Relaxed structures: Cu3Sc on amorphous HfO2

The learned potential PET-MAD made the oxide and the electrode by melting and quenching. DFT then relaxed the atoms toward forces of 0.1 eV/Å.

A periodic stack of oxide and electrode (Cu60Hf42O84Sc20), relaxed in r2SCAN:
206
Lattice="10.5 0 0 0 10.5 0 0 0 25.6839" pbc="T T T"
Hf 6.268 3.802 0.036
Hf 4.731 10.126 0.123
Hf 2.5 4.739 0.254
Hf 1.496 1.079 0.47
O 8.094 5.046 0.457
Hf 8 0.835 0.754
O 10.013 1.696 0.756
O 6.034 1.775 0.833
Hf 0.056 8.22 0.811
O 1.383 9.691 1.213
O 9.09 9.61 1.496
O 7.079 7.164 1.632
O 1.582 7.066 1.73
O 9.981 4.254 1.924
O 6.186 4.368 1.947
O 4.048 9.495 1.921
O 6.635 10.037 2.013
O 9.57 7.004 2.234
O 8.138 2.081 2.299
O 2.542 4.602 2.299
O 1.611 1.863 2.389
Hf 8.035 5.388 2.562
Hf 10.178 2.437 2.848
Hf 2.52 8.524 2.894
Hf 7.994 8.507 2.874
Hf 6.197 2.646 3.07
O 4.356 1.49 3.188
Hf 0.675 5.697 3.182
Hf 5.294 10.17 3.538
Hf 2.952 3.039 3.631
O 1.685 9.948 3.848
O 7.628 3.829 3.999
O 7.202 6.598 4.084
O 0.916 3.637 4.152
O 4.832 3.763 4.24
O 9.493 5.473 4.208
O 4.162 8.496 4.216
O 1.693 7.029 4.327
O 9.599 1.256 4.358
O 6.599 1.162 4.521
O 9.296 8.739 4.479
O 6.708 8.985 4.488
Hf 0.203 10.126 5.069
Hf 5.506 7.183 5.169
O 2.89 3.186 5.685
Hf 8.125 4.915 5.661
Hf 8.075 1.65 5.837
O 3.803 6.154 5.907
O 6.197 5.5 6.094
O 9.364 3.305 6.175
Hf 4.725 4.152 6.314
Hf 8.169 8.439 6.281
O 0.872 1.128 6.428
Hf 0.949 3.152 6.418
Hf 1.993 7.011 6.427
O 0.932 8.822 6.461
O 8.986 10.343 6.497
O 6.833 3.177 6.59
O 0.943 5.385 6.679
O 8.855 6.585 6.667
O 6.181 8.094 6.784
Sc 0.391 10.29 8.003
Cu 7.878 0.129 8.286
Sc 10.1 5.847 8.302
Cu 5.266 1.035 8.705
Sc 7.194 3.038 8.659
Cu 2.505 4.361 8.713
Sc 5.744 8.514 8.745
Cu 4.684 3.463 9.004
Cu 8.554 8.075 9.001
Cu 0.48 3.086 9.062
Cu 5.059 5.833 9.164
Cu 2.62 6.762 9.242
Cu 2.702 9.18 9.341
Cu 7.59 5.949 9.581
Cu 0.532 8.054 9.622
Cu 9.269 1.612 9.786
Sc 2.758 1.844 10.008
Cu 9.139 4.075 10.316
Cu 9.246 9.784 10.293
Sc 6.904 0.407 10.628
Cu 4.395 10.248 10.586
Cu 0.962 10.495 10.624
Cu 1.184 4.631 10.837
Cu 4.352 7.666 10.835
Cu 6.318 4.464 10.875
Cu 9.842 6.295 10.947
Cu 5.181 2.316 11.117
Sc 3.747 5.019 11.26
Cu 0.369 2.311 11.5
Cu 1.686 6.912 11.605
Sc 7.746 7.815 11.579
Cu 7.811 2.656 11.711
Cu 2.638 9.144 11.909
Cu 10.432 8.612 12.013
Cu 2.464 3.033 12.546
Cu 7.958 5.187 12.514
Cu 5.745 6.337 12.595
Cu 10.125 4.237 12.684
Sc 9.275 0.438 12.767
Cu 4.081 1.077 12.845
Cu 1.617 0.59 12.857
Sc 5.325 9.235 12.915
Cu 3.568 7.223 13.196
Cu 6.651 1.1 13.309
Cu 9.847 6.656 13.368
Sc 5.687 3.561 13.515
Cu 1.287 8.116 13.907
Cu 8.426 2.864 14.048
Sc 1.738 5.437 14.07
Cu 3.143 9.493 14.336
Cu 9.426 8.757 14.539
Sc 0.567 2.509 14.61
Sc 7.413 6.823 14.65
Cu 3.246 3.483 14.786
Cu 4.6 5.682 14.757
Cu 7.214 9.74 14.755
Cu 2.828 1.18 14.953
Cu 9.601 4.881 15.04
Cu 0.771 10.279 15.023
Cu 5.065 0.367 15.334
Cu 5.125 8.267 15.37
Cu 9.081 0.703 15.456
Cu 6.842 1.983 15.721
Cu 7.314 4.411 15.693
Cu 2.94 7.416 15.68
Cu 0.288 6.947 15.847
Cu 5.146 3.657 16.224
Cu 9.189 2.901 16.523
Cu 3.111 5.053 16.711
Cu 7.279 8.438 16.727
Cu 0.9 4.191 16.773
Cu 2.47 9.896 16.781
Cu 0.591 1.341 17.084
Cu 7.628 0.308 17.296
Sc 3.124 2.276 17.264
Sc 5.517 6.169 17.291
Sc 9.919 9.198 17.3
Sc 9.012 5.78 17.597
Sc 5.1 9.398 17.875
Sc 1.911 7.089 18.012
O 7.074 5.577 18.468
O 9.085 7.558 18.795
O 3.326 1.696 19.242
O 9.284 4.24 19.238
O 5.088 7.452 19.174
Hf 0.756 4.283 19.424
Hf 2.054 10.463 19.372
O 0.638 6.262 19.507
O 10.414 9.888 19.461
O 7.45 1.85 19.605
Hf 7.224 7.633 19.577
O 6.575 9.756 19.591
Hf 7.352 3.959 19.8
O 2.067 8.34 19.845
O 4.087 9.955 19.826
Hf 8.506 0.147 20.085
O 5.374 3.252 20.12
Hf 5.591 1.04 20.261
Hf 10.457 8.01 20.348
O 2.753 4.923 20.52
O 1.27 2.69 20.693
Hf 3.45 3.049 20.722
Hf 3.991 8.152 20.704
O 7.224 5.984 20.847
O 8.461 8.73 20.947
O 1.728 0.01 21.604
O 9.458 1.127 21.683
O 6.982 0.594 21.821
O 4.354 1.547 21.847
O 7.74 3.639 21.777
O 5.114 8.841 22.21
O 4.792 5.958 22.257
O 0.192 8.177 22.34
Hf 0.711 1.672 22.367
O 0.723 5.495 22.398
O 2.871 7.597 22.384
Hf 2.653 5.441 22.48
Hf 6.785 5.329 22.659
O 2.915 3.383 22.822
Hf 8.054 2.083 23.114
Hf 6.798 9.562 23.223
O 6.897 7.441 23.256
Hf 1.784 9.198 23.333
O 9.962 2.804 23.575
O 6.077 3.2 23.6
O 8.529 5.544 23.737
Hf 10.254 6.631 23.711
Hf 4.339 2.177 23.846
Hf 4.635 7.374 23.814
O 1.125 0.505 24.103
O 5.481 0.458 24.058
O 8.082 0.249 24.32
O 3.15 6.014 24.472
O 3.505 9.02 24.543
O 5.865 5.68 24.719
O 1.018 8 24.713
O 7.999 2.714 25.146
O 9.097 7.841 25.057
O 5.971 8.589 25.122
O 0.463 5.447 25.242
Hf 7.407 6.886 25.345
O 3.401 1.124 25.437
O 4.172 3.659 25.456
Hf 9.822 3.743 25.474
O 1.407 3.145 25.563

A periodic stack of oxide and electrode (Cu60Hf42O84Sc20), relaxed in r2SCAN:
206
Lattice="10.5 0 0 0 10.5 0 0 0 26.0932" pbc="T T T"
O 6.962 1.069 0.035
O 9.868 0.405 0.063
Hf 2.821 2.198 0.127
O 1.737 6.182 0.073
O 4.008 3.958 0.208
O 8.527 3.555 0.477
O 4.477 8.674 0.466
Hf 5.36 10.48 0.609
Hf 6.552 3.014 0.66
Hf 5.991 7.11 0.677
O 10.041 5.558 0.827
O 7.031 9.104 0.965
O 9.827 8.402 1.172
O 4.046 6.501 1.329
O 1.928 8.553 1.341
O 4.796 1.851 1.433
Hf 10.494 3.653 1.428
O 2.076 0.855 1.455
O 7.75 6.528 1.519
Hf 0.334 10.176 1.72
O 2.095 3.363 1.798
Hf 0.61 6.886 1.937
O 5.822 4.244 2.158
Hf 3.854 4.639 2.203
O 10.302 1.899 2.454
Hf 3.765 8.274 2.597
Hf 8.086 8.311 2.573
O 4.68 10.174 2.587
O 7.093 2.291 2.661
O 8.981 10.181 2.733
O 5.816 7.703 2.791
O 0.383 4.87 3.04
O 2.248 6.884 3.288
Hf 2.077 1.686 3.478
O 9.715 7.309 3.479
Hf 5.23 1.455 3.566
Hf 8.632 1.434 3.685
O 3.68 3.122 3.676
O 1.065 10.348 3.765
Hf 6.925 4.308 3.872
O 4.853 5.469 3.936
O 8.799 3.494 4.26
O 6.775 0.561 4.484
O 7.607 8.502 4.533
O 3.925 8.242 4.658
O 3.667 0.942 4.78
O 1.009 2.388 4.919
Hf 0.185 4.177 4.891
O 7.416 5.97 4.923
O 5.849 3.182 5.025
Hf 5.747 7.258 5.032
O 2.17 4.968 5.179
Hf 2.488 6.963 5.408
Hf 9.169 7.235 5.421
O 9.16 0.7 5.472
Hf 4.083 4.256 5.495
O 0.795 8.044 5.518
Hf 0.355 10.014 5.746
O 10.06 5.612 6.098
Hf 7.34 9.965 6.133
O 4.339 6.138 6.236
O 6.308 8.3 6.632
O 9.175 8.901 6.558
O 1.964 0.025 6.706
Hf 3.736 0.923 6.92
O 3.512 2.929 6.91
O 5.649 0.292 7.099
Cu 9.076 1.547 7.523
Cu 0.848 5.513 7.732
Cu 0.899 0.894 8.336
Cu 10.399 3.386 8.556
Cu 9.344 9.765 8.614
Sc 2.825 3.619 8.73
Cu 7.893 3.63 8.725
Cu 2.753 6.503 8.723
Cu 2.925 9.019 8.847
Cu 9.373 5.723 9.062
Sc 6.004 10.169 9.059
Cu 5.712 2.221 9.156
Cu 0.518 7.63 9.191
Cu 8.088 7.796 9.529
Cu 3.284 0.94 9.604
Cu 5.432 4.538 9.602
Sc 8.879 1.51 10.06
Sc 5.215 7.207 10.164
Cu 1.234 2.221 10.313
Cu 1.095 5.295 10.292
Cu 7.439 5.608 10.407
Sc 0.965 10.039 10.698
Cu 9.478 4.03 10.768
Cu 3.51 5.289 10.836
Cu 2.394 7.604 10.82
Cu 7.044 3.276 10.979
Cu 3.998 9.574 10.987
Cu 8.533 9.64 11.003
Cu 6.43 0.96 11.385
Sc 4.402 2.726 11.351
Sc 9.715 7.106 11.563
Cu 6.338 9.153 11.835
Cu 2.05 3.681 12.058
Cu 10.403 2.256 12.286
Cu 5.467 5.12 12.397
Cu 7.061 7.001 12.444
Cu 2.295 1.258 12.473
Cu 8.019 4.728 12.623
Cu 4.446 7.726 12.711
Cu 8.403 0.929 12.838
Cu 10.492 4.743 12.808
Cu 2.266 9.07 12.803
Sc 2.306 6.166 13.036
Sc 4.508 0.082 13.341
Cu 6.512 2.724 13.281
Cu 8.508 8.982 13.356
Sc 0.274 0.148 13.984
Cu 0.395 7.998 14.232
Cu 1.336 2.941 14.29
Sc 4.198 3.369 14.454
Sc 8.848 6.412 14.513
Cu 6.773 0.557 14.597
Sc 9.149 3.124 14.615
Cu 4.53 6.117 14.641
Cu 6.668 4.915 14.661
Sc 6.224 8.283 14.739
Cu 0.77 5.437 14.997
Cu 2.656 0.942 15.081
Sc 2.822 8.327 15.412
Cu 8.867 0.601 15.767
Cu 6.803 2.785 15.793
Cu 8.742 8.733 15.862
Cu 4.821 10.243 15.981
Cu 0.513 1.564 16.449
Cu 2.776 5.529 16.434
Cu 0.472 9.592 16.446
Cu 2.521 3.042 16.553
Cu 4.691 1.975 16.69
Cu 8.507 4.841 16.709
Cu 7.292 6.883 16.724
Cu 4.79 7.168 16.849
Cu 0.335 4.063 16.854
Cu 6.918 0.847 17.201
Sc 0.039 7.01 17.158
Cu 8.892 2.535 17.28
Sc 5.734 4.751 17.285
Sc 2.656 0.124 17.557
Cu 2.693 7.602 17.896
Sc 5.981 9.096 18.114
Sc 9.332 0.097 18.558
Hf 1.022 2.588 18.999
O 10.043 7.005 19.107
O 6.515 4.846 19.184
O 2.47 1.194 19.276
Hf 8.085 6.33 19.428
O 7.207 8.139 19.577
O 9.9 1.78 19.875
O 5.271 10.095 19.902
O 1.684 4.095 20.084
Hf 0.915 6.049 20.437
Hf 3.949 0.997 20.643
O 4.5 2.993 20.6
O 9.504 5.295 20.74
O 8.954 9.978 20.717
Hf 6.112 4.196 20.982
O 2.916 6.263 21.004
Hf 6.735 9.351 21.12
O 7.159 5.936 21.466
O 7.718 3.199 21.581
O 2.944 9.826 21.596
Hf 8.971 1.433 21.651
O 0.883 7.771 21.698
O 7.099 0.679 21.922
Hf 2.897 3.957 21.852
O 2.54 1.976 22.004
O 5.244 8.105 22.116
Hf 3.086 7.86 22.195
O 1.043 4.881 22.391
Hf 9.948 8.993 22.367
Hf 8.937 4.665 22.54
O 4.805 4.793 22.481
O 7.975 8.269 22.451
O 4.778 0.889 22.614
O 0.081 0.418 22.675
O 9.727 2.873 23.065
Hf 6.604 7.061 23.285
Hf 2.993 0.401 23.41
O 7.344 5.186 23.801
O 2.56 6.566 23.79
Hf 6.352 1.035 23.894
O 8.433 0.751 24.016
O 2.954 3.835 24.008
O 2.855 8.991 24.077
O 9.808 5.494 24.242
O 9.808 8.801 24.29
Hf 1.298 5.083 24.436
Hf 10.309 1.536 24.505
Hf 4.906 4.595 24.531
O 6.018 2.932 24.63
O 6.37 9.662 24.553
O 1.741 1.143 24.77
O 4.953 6.735 24.781
O 7.557 7.415 25.148
O 4.207 0.863 25.187
Hf 8.329 9.554 25.399
Hf 3.036 7.586 25.547
O 0.755 3.252 25.617
Hf 8.384 5.572 25.775
O 6.351 5.084 26.059

A periodic stack of oxide and electrode (Cu60Hf42O84Sc20), relaxed in r2SCAN:
206
Lattice="10.5 0 0 0 10.5 0 0 0 25.2817" pbc="T T T"
O 0.475 6.124 0.04
Hf 0.784 4.126 0.103
Hf 7.272 4.028 0.216
O 8.519 0.492 0.385
Hf 1.149 0.68 0.44
O 7.072 8.875 0.419
Hf 4.372 5.926 0.544
O 2.867 7.565 0.519
O 6.481 5.771 0.675
O 0.508 9.248 0.703
Hf 3.823 2.716 1.029
O 5.448 1.062 1.163
O 9.157 7.578 1.199
Hf 0.851 7.446 1.475
O 1.927 3.182 1.608
O 2.628 0.188 1.799
Hf 7.193 7.322 1.811
Hf 3.996 9.147 1.783
Hf 9.113 1.938 1.927
O 10.091 3.889 1.877
O 5.073 7.416 1.889
O 7.404 3.106 1.965
O 4.204 4.595 2.008
O 0.243 0.863 2.252
O 4.257 2.318 2.972
O 7.926 0.569 3.073
O 1.012 6.196 3.058
O 2.527 8.382 3.107
Hf 5.978 1.231 3.205
O 7.709 5.874 3.341
O 4.871 9.939 3.442
Hf 0.843 3.705 3.504
O 7.173 8.39 3.529
O 10.4 8.623 3.481
Hf 1.41 10.418 3.677
O 9.483 2.579 3.887
Hf 4.417 4.104 4
O 1.726 2.041 4.246
Hf 8.136 4.068 4.3
O 2.551 4.747 4.348
Hf 8.722 9.597 4.335
O 6.271 3.167 4.367
Hf 2.877 6.831 4.445
O 4.888 6.098 4.474
Hf 10.233 6.791 4.632
O 10.045 4.822 4.77
O 10.39 0.192 4.991
Hf 6.763 6.96 5.055
O 6.014 0.735 5.182
O 2.714 10.467 5.219
O 8.713 7.782 5.463
Hf 4.625 9.742 5.604
O 4.093 2.984 5.711
O 1.286 6.951 5.766
O 7.542 5.316 5.862
O 3.523 8.016 5.916
O 8.221 10.318 6.133
Hf 2.562 1.784 6.184
O 8.035 2.839 6.187
O 6.152 8.51 6.232
Hf 9.451 1.392 6.463
Hf 5.884 2.278 6.47
O 0.714 2.419 6.727
O 4.317 0.697 7.066
Sc 2.252 7.513 7.595
Sc 8.103 4.445 7.674
Sc 7.579 9.195 7.697
Cu 4.042 5.536 8.25
Cu 6.259 6.317 8.491
Cu 3.389 3.327 8.559
Cu 0.369 9.596 8.618
Sc 0.705 2.981 8.678
Cu 5.799 3.735 8.749
Cu 7.011 1.625 8.88
Cu 9.279 0.884 9.025
Cu 8.626 7.062 9.03
Sc 4.376 0.847 9.153
Cu 4.375 7.649 9.327
Cu 2.056 5.249 9.726
Cu 10.005 5.196 9.837
Cu 0.512 7.474 9.772
Cu 8.773 3.057 9.871
Cu 2.459 9.147 9.901
Cu 6.668 10.056 10.095
Cu 7.518 5.216 10.222
Cu 8.973 9.249 10.225
Cu 6.65 7.639 10.474
Cu 2.653 2.582 10.599
Sc 4.87 5.272 10.862
Sc 0.646 0.556 10.962
Cu 6.404 2.974 10.994
Cu 4.66 9.174 11.044
Cu 2.903 7.107 11.33
Cu 0.502 3.402 11.405
Cu 3.128 0.419 11.659
Sc 8.099 1.082 11.716
Cu 0.76 5.892 11.814
Sc 9.063 7.229 11.862
Cu 1.028 8.488 11.981
Sc 8.676 4.144 12.249
Cu 2.625 4.484 12.199
Cu 5.537 0.574 12.265
Cu 4.363 2.664 12.253
Cu 7.043 9.104 12.411
Cu 6.872 6.173 12.576
Cu 4.995 7.517 12.714
Cu 9.536 9.654 12.728
Cu 1.984 2.183 12.967
Cu 3.187 9.01 13.096
Cu 6.13 3.984 13.332
Cu 10.111 1.821 13.354
Cu 4.225 5.466 13.654
Cu 2.123 6.65 13.691
Cu 3.658 0.798 14.072
Sc 0.701 4.283 14.246
Cu -0.001 7.509 14.2
Cu 5.963 1.763 14.337
Cu 8.164 8.069 14.348
Sc 1.142 10.138 14.288
Cu 8.124 2.916 14.428
Cu 8.641 5.627 14.421
Cu 3.747 3.295 14.534
Sc 5.521 9.483 14.737
Sc 8.314 0.208 14.777
Cu 3.756 7.587 15.061
Sc 6.181 6.373 15.155
Cu 1.863 2.081 15.463
Cu 6.057 3.851 15.822
Cu 9.889 1.946 15.897
Cu 3.192 9.728 16.141
Sc 3.269 5.28 16.344
Cu 1.62 7.861 16.269
Cu 9.851 9.013 16.259
Cu 8.663 4.018 16.433
Sc 4.41 1.587 16.577
Cu 7.19 1.856 16.603
Sc 9.968 6.371 16.732
Cu 7.678 7.886 16.723
Cu 0.977 0.286 16.829
Cu 0.687 3.826 16.779
Cu 5.136 8.068 17.103
Cu 7.156 5.647 17.404
Sc 7.485 10.071 17.946
O 3.394 5.17 18.445
O 3.958 1.884 18.531
Sc 9.616 2.091 18.534
O 10.433 6.606 18.831
Hf 0.477 8.967 18.83
Hf 1.441 5.165 18.89
O 0.386 0.526 18.995
O 1.25 3.082 19.275
O 4.756 7.628 19.273
O 7.958 1.135 19.403
Hf 5.136 5.637 19.371
O 8.808 9.126 19.406
Hf 2.263 1.269 19.502
Hf 5.743 1.727 19.547
O 6.087 3.72 19.685
O 2.344 9.57 19.795
O 9.381 3.642 19.873
O 6.05 10.126 19.883
Hf 8.771 7.105 20.061
Hf 4.308 9.184 20.334
O 7.044 5.916 20.489
O 3.958 0.879 20.842
O 0.107 8.152 20.784
O 1.773 5.03 20.946
Hf 7.741 3.942 20.992
Hf 7.878 10.152 21.036
Hf 0.392 3.537 21.329
O 4.507 5.717 21.342
O 7.519 8.187 21.39
O 1.52 1.813 21.531
O 6.747 2.064 21.508
O 9.35 5.593 21.578
O 9.687 0.163 21.738
O 4.838 8.443 22.14
O 9.199 2.916 22.333
Hf 6.264 6.717 22.332
Hf 0.556 9.253 22.344
O 3.779 3.278 22.587
Hf 3.1 1.328 22.745
O 6.731 4.577 22.727
Hf 2.868 5.272 22.707
O 2.119 7.146 22.915
O 2.477 9.843 22.906
Hf 5.69 2.884 23.085
O 0.878 4.364 23.229
O 7.725 10.28 23.316
O 5.019 0.978 23.455
Hf 9.566 6.049 23.538
Hf 9.083 1.383 23.597
O 10.01 8.077 23.554
O 7.743 6.802 23.68
Hf 3.543 8.275 23.744
O 4.662 6.496 23.841
O 0.102 0.048 24.008
O 7.262 2.233 24.357
O 2.657 1.706 24.746
O 9.034 4.532 24.753
Hf 6.301 0.134 24.872
O 2.828 4.768 24.901
O 5.237 3.644 25.041
Hf 9.059 9.077 25.088
O 4.572 9.435 25.086
O 10.306 2.232 25.196

A periodic stack of oxide and electrode (Cu60Hf42O84Sc20), relaxed in r2SCAN:
206
Lattice="10.5 0 0 0 10.5 0 0 0 25.4817" pbc="T T T"
Hf 5.69 1.879 0.027
Hf 8.277 4.819 0.064
Hf 8.813 9.046 0.131
Hf 5.63 6.818 0.435
O 1.976 0.237 0.718
O 1.385 5.164 0.8
O 6.995 8.531 0.815
O 4.534 0.424 0.855
O 9.835 7.417 0.929
O 1.986 7.938 0.875
O 4.936 3.377 1.148
O 7.067 0.903 1.241
O 4.445 8.412 1.287
O 2.466 2.926 1.449
O 7.006 5.613 1.486
O 10.349 2.087 1.626
O 9.4 4.694 1.685
O 9.527 9.8 1.844
O 4.011 5.965 1.867
Hf 5.95 9.73 2.229
Hf 0.693 3.898 2.28
Hf 3.018 1.069 2.366
Hf 8.639 1.259 2.563
Hf 3.055 7.702 2.646
Hf 10.377 8.092 2.778
Hf 4.367 4.188 2.873
O 7.745 2.941 2.963
O 1.285 6.594 3.235
Hf 8.009 4.874 3.299
O 1.594 9.224 3.258
O 4.137 10.092 3.325
O 2.28 4.244 3.627
O 9.033 6.77 3.609
O 5.75 8.251 3.599
O 7.427 10.394 3.604
O 4.139 2.342 3.673
O 1.767 1.435 3.858
O 5.938 4.886 3.872
O 10 3.914 4.108
O 9.716 1.022 4.452
O 3.322 7.31 4.631
O 9.911 8.92 4.711
Hf 2.007 5.791 4.997
Hf 1.029 10.291 4.964
Hf 4.659 8.929 5.132
Hf 2.827 2.734 5.28
O 3.824 4.685 5.438
O 7.776 5.472 5.399
Hf 8.203 10.341 5.497
Hf 9.104 7.056 5.608
Hf 10.098 2.686 5.748
Hf 5.703 5.425 5.849
O 2.824 9.809 5.85
O 7.765 1.771 5.999
O 1.298 4.038 6.139
O 0.481 6.547 6.134
O 6.014 10.205 6.094
O 1.338 1.537 6.23
O 5.412 7.379 6.282
O 7.962 8.472 6.33
O 4.052 1.845 6.61
Hf 6.069 1.682 7.071
O 5.965 3.82 7.072
Cu 8.443 4.566 7.198
Sc 2.8 0.447 7.563
Sc 6.458 8.512 7.707
Sc 0.477 5.22 7.777
Cu 10.301 10.497 7.855
Cu 9.485 2.338 8.428
Cu 2.99 7.269 8.506
Sc 5.839 4.434 9.042
Cu 7.665 6.453 9.034
Cu 9.415 8.214 9.027
Cu 1.516 9.144 9.002
Cu 8.25 0.067 9.055
Cu 4.163 9.228 9.269
Cu 5.858 0.288 9.409
Cu 2.815 5.119 9.406
Cu 8.779 4.39 9.484
Cu 0.894 1.357 9.588
Cu 7.239 2.237 9.604
Cu 5.178 6.886 9.612
Cu 0.621 3.91 9.994
Cu 0.912 6.979 9.956
Cu 2.938 0.34 10.586
Cu 2.66 2.854 10.625
Sc 7.134 8.446 10.883
Sc 10.316 9.687 10.933
Cu 4.23 4.621 11.228
Sc 3.199 7.845 11.243
Sc 9.342 2.558 11.315
Cu 7.091 4.07 11.331
Sc 5.172 2.038 11.39
Cu 7.495 0.529 11.46
Sc 9.375 5.997 11.494
Cu 1.75 5.26 11.593
Cu 5.057 9.962 11.709
Cu 5.862 6.182 11.919
Cu 1.178 1.386 11.988
Cu 0.884 7.485 12.505
Cu 3.18 0.4 13.08
Cu 9.385 0.764 13.179
Cu 3.651 5.958 13.2
Cu 9.312 8.699 13.187
Cu 7.407 2.377 13.295
Sc 2.78 3.229 13.336
Cu 5.428 4.015 13.316
Cu 7.457 7.289 13.311
Cu 5.147 8.128 13.318
Cu 7.688 4.914 13.501
Cu 0.986 9.749 13.454
Cu 1.251 5.482 13.879
Sc 7.049 10.074 13.992
Cu 5.162 1.767 14.166
Cu 9.609 6.508 14.212
Cu 0.878 1.385 14.411
Sc 9.735 3.631 14.476
Sc 2.713 8.1 14.627
Cu 4.512 10.041 14.846
Sc 5.63 6.132 15.126
Cu 9.645 10.033 15.263
Cu 8.259 1.57 15.54
Cu 6.787 3.526 15.489
Cu 2.955 5.529 15.55
Cu 7.777 8.01 15.567
Cu 2.955 1.234 15.685
Cu 1.637 3.374 15.685
Cu 4.215 3.472 15.664
Cu 8.145 5.662 15.867
Cu 0.442 5.487 16.153
Cu 1.339 9.794 16.207
Cu 5.67 8.704 16.463
Sc 10.04 7.832 16.729
Sc 5.488 1.243 16.823
Cu 7.727 10.067 16.796
Sc 0.244 1.53 16.96
Cu 2.079 7.347 16.985
Cu 3.486 9.389 17.082
Cu 5.618 4.679 17.288
Cu 4.39 6.797 17.332
Sc 9.232 4.371 17.771
Cu 8.073 1.84 17.852
Sc 2.238 4.652 17.92
Hf 6.996 6.95 18.19
O 10.418 7.967 18.677
O 5.052 1.178 18.834
O 1.082 1.393 18.844
Hf 1.091 9.621 19.07
O 3.206 9.877 19.142
O 3.343 3.503 19.191
O 8.244 5.626 19.18
O 7.147 8.705 19.306
Hf 3.071 1.523 19.46
O 9.922 3.607 19.556
Hf 5.067 9.062 19.646
O 2.249 5.792 19.737
O 5.202 7.04 19.709
O 9.837 10.37 19.816
O 7.981 2.051 19.901
O 6.051 3.946 19.9
Hf 4.323 5.197 20.025
Hf 0.431 6.629 20.129
Hf 6.016 1.932 20.492
Hf 10.221 1.825 20.606
Hf 8.059 4.149 20.616
O 1.432 8.279 20.75
Hf 8.282 9.51 20.835
O 1.855 0.49 21.023
O 6.253 10.386 21.016
O 9.266 7.805 21.096
O 4.078 1.853 21.242
O 4.18 8.914 21.55
O 10.194 5.598 21.743
O 1.291 2.866 21.76
O 4.459 4.988 21.949
O 8.948 0.622 22.007
O 9.238 3.141 22.045
O 7.356 5.413 22.058
O 6.698 2.852 22.228
Hf 2.288 9.36 22.215
O 7.368 8.563 22.632
Hf 8.644 6.875 22.794
Hf 2.765 1.829 22.852
Hf 5.62 9.564 22.975
Hf 0.352 4.123 23.122
Hf 5.825 4.568 23.265
Hf 8.251 1.83 23.431
O 3.73 0.002 23.517
O 1.307 0.477 23.513
O 6.495 0.694 23.922
O 1.826 5.394 23.857
O 2.056 8.272 23.891
O 4.307 2.851 24.045
O 9.777 8.093 24.034
O 9.669 5.558 24.254
O 1.742 2.876 24.356
O 7.092 6.173 24.439
O 4.971 8.322 24.387
O 9.718 2.933 24.479
O 9.242 0.414 24.814
O 7.096 3.333 24.765
O 4.633 5.429 24.776
Hf 0.846 6.877 24.984
Hf 0.512 1.34 25.222
Hf 3.005 4.244 25.33
Hf 3.25 9.302 25.288
